Relaxed structures from a DFT study of an O vacancy near the interface of amorphous Al2O3 on bixbyite In2O3(001)

They can include metastable forms and reference structures, such as a clean host or a free molecule. Learned potentials proposed many of the starting structures, and made any amorphous part.

A reaction's end (Al44H2In48O137, charge +2), relaxed in HSE06:
231
Lattice="10.1571 0 0 0 10.1571 0 0 0 26.5713" pbc="T T T"
O 6.463 4.019 0.148
O 1.955 4.502 0.274
O 3.877 9.493 0.352
In 2.687 7.788 0.952
In 7.876 2.704 1.11
In 0.088 4.967 1.077
In 7.619 7.769 1.149
In 0.218 9.845 1.071
In 5.298 0.579 1.241
In 2.717 2.794 1.242
In 5.363 5.443 1.268
O 9.319 1.252 2.093
O 1.205 6.44 2.136
O 6.321 9.105 2.131
O 4.205 4.05 2.235
O 4.016 6.802 2.332
O 1.724 9.178 2.411
O 3.678 1.349 2.547
O 8.753 4.14 2.475
O 6.805 6.353 2.524
O 9.085 8.676 2.471
O 6.51 1.741 2.62
O 1.389 3.637 2.69
In 7.835 0.137 3.31
In 2.665 5.253 3.299
In 0.496 7.771 3.633
In 4.933 2.689 3.748
In 9.992 2.678 3.663
In 5.533 7.771 3.654
In 2.681 0.162 3.977
In 7.81 5.232 4.044
O 1.366 1.706 4.827
O 6.46 3.688 4.818
O 9.129 6.812 4.791
O 4.029 8.738 4.755
O 6.81 9.201 4.847
O 8.763 1.276 4.861
O 3.677 4.151 4.907
O 1.752 6.366 4.87
O 9.224 4.038 5.248
O 6.34 6.449 5.229
O 1.277 9.116 5.202
O 4.122 1.345 5.273
In 0.178 0.504 6.193
In 2.708 2.715 6.195
In 7.801 2.701 6.197
In 5.241 4.907 6.212
In 0.186 5.589 6.183
In 2.698 7.786 6.186
In 7.778 7.788 6.176
In 5.255 9.976 6.178
O 6.365 1.364 7.178
O 1.293 4.061 7.192
O 4.124 6.445 7.195
O 9.209 9.13 7.158
O 6.819 4.122 7.54
O 8.768 6.376 7.533
O 3.678 9.21 7.54
O 1.744 1.295 7.573
O 9.138 1.735 7.63
O 1.374 6.822 7.627
O 6.444 8.762 7.611
O 4.045 3.67 7.671
In 7.785 0.173 8.359
In 2.708 5.255 8.391
In 0.526 2.716 8.717
In 5.596 2.697 8.726
In 4.895 7.805 8.706
In 9.993 7.8 8.697
In 7.811 5.243 9.03
In 2.723 0.185 9.069
O 9.155 3.685 9.847
O 6.442 6.819 9.806
O 6.824 1.265 9.944
O 4.06 1.74 9.947
O 1.369 8.774 9.858
O 8.761 9.227 9.907
O 1.747 4.155 9.963
O 3.656 6.398 9.963
O 1.301 1.389 10.333
O 6.399 4.051 10.265
O 9.241 6.45 10.293
O 4.136 9.159 10.317
In 7.809 2.724 11.217
In 0.184 4.912 11.249
In 5.255 5.574 11.171
In 7.788 7.783 11.182
In 0.176 10.01 11.226
In 5.239 0.526 11.291
In 2.706 2.721 11.294
In 2.709 7.845 11.267
O 4.161 4.066 12.167
O 9.243 1.407 12.315
O 6.333 9.113 12.275
O 1.264 6.459 12.368
O 6.858 6.306 12.509
O 6.453 1.797 12.635
O 8.783 4.126 12.595
O 9.117 8.79 12.584
O 1.728 9.227 12.625
O 1.396 3.694 12.719
O 4.04 6.907 12.705
O 3.632 1.328 12.888
In 7.793 0.165 13.285
In 2.745 5.301 13.4
In 5.679 7.563 13.733
In 4.921 2.766 13.796
In 10.018 2.791 13.836
In 0.416 7.801 13.774
In 7.897 5.261 14.109
In 2.447 0.204 14.256
O 3.804 4.244 14.813
O 8.867 7.018 14.759
O 6.937 8.883 14.904
O 0.962 1.526 15.09
O 6.602 3.455 15.081
H 3.998 9.234 15.117
O 5.792 0.998 15.239
O 8.578 1.008 15.155
O 6.162 6.077 15.186
H 6.453 9.683 15.229
O 9.235 4.094 15.314
O 2.22 6.351 15.317
O 1.014 9.095 15.302
Al 7.195 1.92 15.778
Al 8.047 7.965 15.999
Al 10.065 0.195 16.068
O 3.227 1.291 16.247
Al 6.005 4.686 16.249
Al 4.582 0.27 16.259
Al 3.035 4.881 16.304
O 1.512 3.906 16.365
Al 1.775 2.159 16.748
Al 10.083 4.694 16.724
Al 1.631 7.074 16.843
O 9.111 9.035 16.916
O 4.595 4.08 17.132
O 10.147 6.424 17.132
O 7.03 7.545 17.348
O 7.435 4.821 17.382
O 0.557 1.069 17.529
O 7.23 2.002 17.534
O 5.47 9.838 17.6
O 2.769 5.978 17.734
O 1.407 8.408 18.015
O 9.697 3.875 18.315
O 2.364 2.814 18.446
Al 7.933 3.392 18.438
Al 7.573 6.265 18.418
Al 9.797 8.184 18.406
Al 4.101 3.198 18.587
Al 5.806 8.229 18.61
Al 6.434 0.784 18.743
O 4.079 7.94 18.946
Al 0.719 0.73 19.287
O 4.915 1.763 19.332
Al 1.037 3.612 19.389
O 6.178 6.56 19.389
O 8.876 6.955 19.445
Al 2.554 8.685 19.364
Al 3.289 6.167 19.481
O 6.787 9.375 19.576
O 9.7 9.562 19.607
O 2.41 0.247 19.728
O 6.872 3.893 19.715
O 4.241 4.532 19.701
O 7.646 1.439 20.004
O 0.265 2.205 20.19
O 1.822 4.906 20.26
O 2.071 7.326 20.34
Al 5.918 5.314 20.622
Al 8.193 9.846 20.672
Al 3.906 1.002 20.785
Al 6.494 2.575 20.947
O 4.274 6.269 21.216
Al 8.556 6.791 21.279
O 3.085 2.469 21.513
Al 3.704 4.211 21.468
Al 9.293 2.279 21.635
O 5.524 1.233 21.723
O 7.301 5.675 21.719
Al 1.645 6.164 21.69
O 5.453 3.944 21.812
O 7.873 8.381 21.794
O 3.71 9.505 21.762
O 9.155 0.542 22.016
O 10.034 6.123 22.025
O 7.771 2.96 22.104
Al 3.978 7.725 22.213
O 0.159 3.409 22.537
O 2.496 4.67 22.691
Al 1.83 2.859 22.845
O 1.476 0.978 22.935
O 2.4 7.351 22.887
Al 6.941 4.241 23.112
Al 2.92 0.006 23.209
Al 10.154 0.08 23.411
Al 9.953 4.97 23.435
Al 6.932 8.315 23.357
Al 5.72 1.2 23.482
O 5.216 7.756 23.486
O 0.114 8.58 23.959
O 6.898 10.044 23.979
O 4.098 0.938 24.112
O 6.16 2.745 24.162
O 8.424 4.691 24.18
O 6.125 5.415 24.168
O 7.952 7.406 24.438
O 1.671 3.148 24.614
O 0.875 5.87 24.568
Al 1.761 7.717 24.569
O 2.495 9.368 24.664
O 9.493 1.072 24.779
Al 4.83 6.362 24.909
Al 2.332 4.869 25.172
O 4.112 4.598 25.297
Al 7.487 5.835 25.262
Al 7.927 0.37 25.379
Al 9.45 7.802 25.406
O 3.143 6.826 25.474
Al 0.475 2.261 25.59
Al 5.269 3.28 25.585
Al 3.229 0.49 25.758
O 6.03 6.734 26.294
O 0.885 8.088 26.33
O 8.618 9.173 26.317
O 4.219 2.017 26.432
O 1.592 1.179 26.542
O 6.945 1.188 26.518
O 8.796 6.366 26.541
O 9.59 3.239 26.559

A reaction's end (Al44H2In48O137, charge +2), relaxed in HSE06:
231
Lattice="10.1571 0 0 0 10.1571 0 0 0 26.5713" pbc="T T T"
O 6.467 4.016 0.152
O 1.96 4.505 0.271
O 3.88 9.491 0.353
In 2.688 7.789 0.953
In 7.878 2.701 1.111
In 0.092 4.964 1.08
In 7.621 7.769 1.148
In 0.22 9.848 1.071
In 5.299 0.579 1.241
In 2.718 2.796 1.24
In 5.364 5.442 1.268
O 9.318 1.253 2.091
O 1.204 6.442 2.134
O 6.322 9.105 2.126
O 4.203 4.051 2.233
O 4.015 6.802 2.328
O 1.722 9.179 2.408
O 3.674 1.35 2.544
O 8.749 4.142 2.473
O 6.803 6.356 2.521
O 9.083 8.679 2.469
O 6.506 1.742 2.619
O 1.384 3.64 2.684
In 7.831 0.137 3.309
In 2.661 5.255 3.298
In 0.49 7.771 3.631
In 5.526 7.775 3.65
In 4.925 2.689 3.747
In 9.985 2.683 3.661
In 2.671 0.167 3.974
In 7.802 5.235 4.041
O 4.018 8.74 4.747
O 1.356 1.711 4.823
O 6.448 3.695 4.812
O 9.118 6.815 4.786
O 6.798 9.204 4.842
O 8.753 1.282 4.854
O 3.666 4.153 4.904
O 1.742 6.369 4.866
O 9.214 4.042 5.244
O 6.326 6.452 5.224
O 1.265 9.121 5.195
O 4.106 1.35 5.269
In 0.164 0.509 6.187
In 2.693 2.72 6.196
In 7.786 2.706 6.189
In 5.226 4.914 6.209
In 0.172 5.594 6.18
In 2.684 7.792 6.181
In 7.762 7.789 6.173
In 5.237 9.978 6.173
O 9.192 9.134 7.141
O 6.346 1.372 7.161
O 1.276 4.066 7.189
O 4.107 6.45 7.193
O 6.803 4.127 7.533
O 8.751 6.376 7.528
O 3.653 9.218 7.532
O 1.721 1.303 7.572
O 9.12 1.741 7.619
O 1.358 6.829 7.619
O 6.422 8.767 7.604
O 4.027 3.68 7.667
In 7.764 0.181 8.338
In 2.689 5.265 8.389
In 0.499 2.726 8.715
In 5.579 2.706 8.717
In 4.87 7.813 8.702
In 9.976 7.805 8.685
In 7.794 5.238 9.03
In 2.682 0.185 9.068
O 6.419 6.812 9.783
O 6.804 1.28 9.916
O 4.029 1.751 9.936
O 9.13 3.682 9.856
O 1.333 8.78 9.857
O 8.736 9.233 9.877
O 1.719 4.174 9.957
O 3.631 6.407 9.97
O 1.258 1.402 10.336
O 6.376 4.047 10.265
O 9.227 6.456 10.282
O 4.093 9.167 10.297
In 5.227 0.527 11.244
In 7.78 2.711 11.228
In 5.239 5.582 11.165
In 7.762 7.792 11.151
In 0.102 10.027 11.216
In 2.68 2.745 11.277
In 0.159 4.927 11.254
In 2.682 7.856 11.271
O 4.132 4.09 12.163
O 6.306 9.105 12.165
O 9.165 1.385 12.362
O 1.236 6.476 12.405
O 6.853 6.294 12.486
O 6.402 1.777 12.623
O 8.741 4.151 12.586
O 9.061 8.793 12.572
O 1.675 9.252 12.587
O 1.365 3.702 12.713
O 4.022 6.941 12.728
O 3.582 1.353 12.873
In 7.668 0.1 13.379
In 2.731 5.319 13.413
In 5.72 7.582 13.698
In 4.921 2.788 13.778
In 9.938 2.83 13.811
In 0.343 7.834 13.776
In 2.24 0.384 14.129
In 7.888 5.302 14.127
O 3.761 4.2 14.807
O 8.83 7.059 14.809
O 6.771 8.933 14.863
O 0.885 1.636 15.115
O 6.676 3.522 15.058
O 8.535 1.031 15.184
O 5.643 1.25 15.242
O 6.116 6.083 15.199
O 0.964 9.209 15.218
O 9.276 4.164 15.301
O 2.275 6.357 15.369
H 3.736 8.657 15.716
Al 7.168 1.96 15.776
Al 7.887 8.084 15.933
H 4.449 8.495 15.92
Al 10 0.223 16.075
O 3.103 1.02 16.173
Al 6.036 4.695 16.252
Al 3.068 4.858 16.313
Al 4.681 0.432 16.363
O 1.543 3.9 16.413
Al 1.77 2.127 16.743
Al 10.106 4.69 16.734
Al 1.674 7 16.915
O 9.076 9.032 16.89
O 4.629 4.028 17.117
O 0.034 6.403 17.179
O 7.452 4.838 17.396
O 6.987 7.577 17.352
O 0.543 1.064 17.535
O 7.231 2.026 17.541
O 5.515 9.891 17.645
O 2.839 5.941 17.769
O 1.43 8.402 17.986
O 9.719 3.859 18.319
O 2.416 2.766 18.432
Al 7.953 3.41 18.444
Al 7.574 6.298 18.398
Al 9.8 8.171 18.352
Al 4.139 3.207 18.608
Al 5.829 8.243 18.647
Al 6.489 0.806 18.78
O 4.1 7.96 18.944
Al 0.729 0.714 19.287
O 4.942 1.765 19.342
Al 1.075 3.59 19.376
O 6.197 6.567 19.406
O 8.878 6.964 19.429
Al 2.56 8.679 19.354
Al 3.339 6.169 19.504
O 6.81 9.387 19.608
O 9.719 9.54 19.589
O 2.423 0.237 19.726
O 6.889 3.888 19.727
O 4.279 4.533 19.715
O 7.694 1.45 20.021
O 0.299 2.193 20.19
O 1.857 4.88 20.259
O 2.09 7.311 20.324
Al 5.949 5.311 20.633
Al 8.233 9.829 20.682
Al 3.926 0.996 20.788
Al 6.517 2.578 20.965
O 4.297 6.277 21.219
Al 8.577 6.785 21.265
O 3.106 2.462 21.515
Al 3.724 4.202 21.477
Al 9.309 2.274 21.623
O 5.545 1.233 21.725
O 7.328 5.67 21.727
Al 1.664 6.153 21.683
O 5.474 3.945 21.825
O 7.902 8.371 21.798
O 3.728 9.507 21.765
O 9.186 0.535 22.012
O 10.055 6.115 22.011
O 7.793 2.953 22.12
Al 3.994 7.728 22.221
O 0.174 3.408 22.526
O 2.516 4.668 22.692
Al 1.842 2.858 22.844
O 1.493 0.98 22.939
O 2.412 7.351 22.877
Al 6.961 4.236 23.125
Al 2.936 0.008 23.21
Al 0.016 0.079 23.416
Al 9.966 4.968 23.429
Al 6.952 8.31 23.356
Al 5.737 1.196 23.487
O 5.235 7.755 23.488
O 0.126 8.578 23.959
O 6.916 10.04 23.975
O 4.114 0.936 24.115
O 6.173 2.741 24.168
O 8.442 4.689 24.186
O 6.141 5.413 24.172
O 7.966 7.403 24.442
O 1.677 3.152 24.611
O 0.886 5.873 24.559
Al 1.772 7.713 24.563
O 2.508 9.365 24.66
O 9.503 1.072 24.777
Al 4.843 6.358 24.911
Al 2.343 4.874 25.171
O 4.123 4.595 25.297
Al 7.501 5.835 25.267
Al 7.939 0.369 25.379
Al 9.463 7.8 25.408
O 3.153 6.821 25.466
Al 0.482 2.264 25.588
Al 5.277 3.276 25.588
Al 3.235 0.488 25.759
O 6.04 6.733 26.296
O 0.897 8.087 26.326
O 8.63 9.172 26.317
O 4.224 2.015 26.432
O 1.598 1.179 26.538
O 6.95 1.185 26.516
O 8.805 6.366 26.545
O 9.595 3.237 26.56
